Relaxed structures from a DFT study of ClF3 adsorbed on a free monolayer of MoS2

They can include metastable forms and reference structures, such as a clean host or a free molecule. Learned potentials proposed many of the starting structures, and made any amorphous part.

A slab (ClF3Mo16S32), relaxed in r2SCAN+rVV10 with the first atom held:
52
Lattice="12.6927 0 0 -6.3464 10.9922 0 0 0 24" pbc="T T F"
S 1.587 0.916 5
S 4.761 0.916 5
S 7.937 0.915 5.003
S 11.107 0.916 5.003
S 0 3.664 5
S 3.175 3.665 4.997
S 6.349 3.664 5
S 9.522 3.664 5.002
S -1.584 6.412 5.002
S 1.588 6.413 5
S 4.762 6.414 5
S 7.935 6.413 5.001
S -3.172 9.162 5.002
S 0.002 9.161 5.013
S 3.175 9.163 5.003
S 6.348 9.162 5.002
Mo 0.002 1.833 6.556
Mo 3.175 1.834 6.553
Mo 6.348 1.832 6.555
Mo 9.522 1.833 6.559
Mo -1.585 4.58 6.557
Mo 1.589 4.58 6.553
Mo 4.761 4.58 6.554
Mo 7.935 4.58 6.556
Mo -3.171 7.329 6.556
Mo 0.002 7.319 6.562
Mo 3.174 7.328 6.555
Mo 6.348 7.329 6.556
Mo -4.759 10.077 6.557
Mo -1.593 10.082 6.562
Mo 1.596 10.081 6.563
Mo 4.762 10.077 6.559
S 1.589 0.918 8.112
S 4.758 0.926 8.112
S 7.935 0.922 8.116
S 11.11 0.918 8.114
S 0.004 3.664 8.112
S 3.175 3.665 8.11
S 6.347 3.665 8.111
S 9.521 3.666 8.113
S -1.588 6.408 8.115
S 1.595 6.405 8.112
S 4.761 6.412 8.111
S 7.935 6.413 8.112
S -3.177 9.16 8.115
S -0.001 9.159 8.097
S 3.18 9.158 8.116
S 6.349 9.16 8.113
Cl -0.593 8.818 10.833
F 0.273 7.31 10.867
F -1.485 10.31 10.873
F -1.004 8.572 12.406

A slab (ClF3Mo16S32), relaxed in r2SCAN+rVV10 with the first atom held:
52
Lattice="12.6927 0 0 -6.3464 10.9922 0 0 0 24" pbc="T T F"
S 1.587 0.916 5
S 4.762 0.916 4.991
S 7.933 0.915 4.991
S 11.105 0.915 4.992
S -0.001 3.664 4.993
S 3.175 3.664 4.991
S 6.347 3.664 4.992
S 9.521 3.664 4.992
S -1.586 6.411 4.993
S 1.587 6.412 4.993
S 4.76 6.412 4.991
S 7.935 6.411 4.992
S -3.173 9.158 4.992
S 0 9.159 4.993
S 3.174 9.16 4.993
S 6.346 9.159 4.991
Mo -0.009 1.836 6.55
Mo 3.184 1.837 6.55
Mo 6.348 1.831 6.547
Mo 9.519 1.831 6.547
Mo -1.587 4.58 6.549
Mo 1.588 4.579 6.547
Mo 4.76 4.581 6.546
Mo 7.933 4.579 6.547
Mo -3.172 7.327 6.549
Mo 0 7.327 6.548
Mo 3.174 7.328 6.548
Mo 6.346 7.327 6.546
Mo -4.76 10.065 6.549
Mo -1.587 10.077 6.547
Mo 1.587 10.076 6.548
Mo 4.761 10.076 6.549
S 1.588 0.916 8.076
S 4.767 0.915 8.105
S 7.934 0.916 8.103
S 11.099 0.915 8.105
S 0 3.667 8.106
S 3.176 3.67 8.105
S 6.347 3.664 8.103
S 9.518 3.663 8.104
S -1.586 6.412 8.104
S 1.588 6.411 8.103
S 4.761 6.412 8.103
S 7.932 6.41 8.103
S -3.17 9.157 8.106
S 0 9.16 8.103
S 3.174 9.159 8.104
S 6.343 9.152 8.105
Cl 1.636 0.913 10.84
F 0.143 0.013 10.884
F 3.13 1.813 10.859
F 1.655 0.902 12.488
